Relaxed crystal structures

Ti3NbO (Pm-3m), relaxed in r2SCAN:
{"group": "Pm-3m", "cell": {"a": 4.165}, "sites": [["Ti", "3c", 0, 0.5, 0.5], ["Nb", "1a", 0, 0, 0], ["O", "1b", 0.5, 0.5, 0.5]]}

Zr3TaO (Pm-3m), relaxed in r2SCAN:
{"group": "Pm-3m", "cell": {"a": 4.48}, "sites": [["Zr", "3c", 0, 0.5, 0.5], ["Ta", "1a", 0, 0, 0], ["O", "1b", 0.5, 0.5, 0.5]]}

Hf2TiNbO (P4/mmm), no spin, relaxed in r2SCAN:
{"group": "P4/mmm", "cell": {"a": 4.32, "c": 8.882}, "sites": [["Ti", "2f", 0, 0.5, 0], ["O", "1c", 0.5, 0.5, 0], ["Hf", "2e", 0, 0.5, 0.5], ["O", "1d", 0.5, 0.5, 0.5], ["Nb", "2g", 0, 0, 0.2417], ["Hf", "2h", 0.5, 0.5, 0.2429]]}

HfTi2NbO (P4/mmm), no spin, relaxed in r2SCAN:
{"group": "P4/mmm", "cell": {"a": 4.16, "c": 4.466}, "sites": [["Ti", "2e", 0, 0.5, 0.5], ["O", "1d", 0.5, 0.5, 0.5], ["Nb", "1a", 0, 0, 0], ["Hf", "1c", 0.5, 0.5, 0]]}

Ti3VO (Pm-3m), relaxed in r2SCAN:
{"group": "Pm-3m", "cell": {"a": 4.095}, "sites": [["Ti", "3c", 0, 0.5, 0.5], ["V", "1a", 0, 0, 0], ["O", "1b", 0.5, 0.5, 0.5]]}

Ti3VO (Pm-3m), no spin, relaxed in r2SCAN:
{"group": "Pm-3m", "cell": {"a": 4.088}, "sites": [["Ti", "3c", 0, 0.5, 0.5], ["V", "1a", 0, 0, 0], ["O", "1b", 0.5, 0.5, 0.5]]}
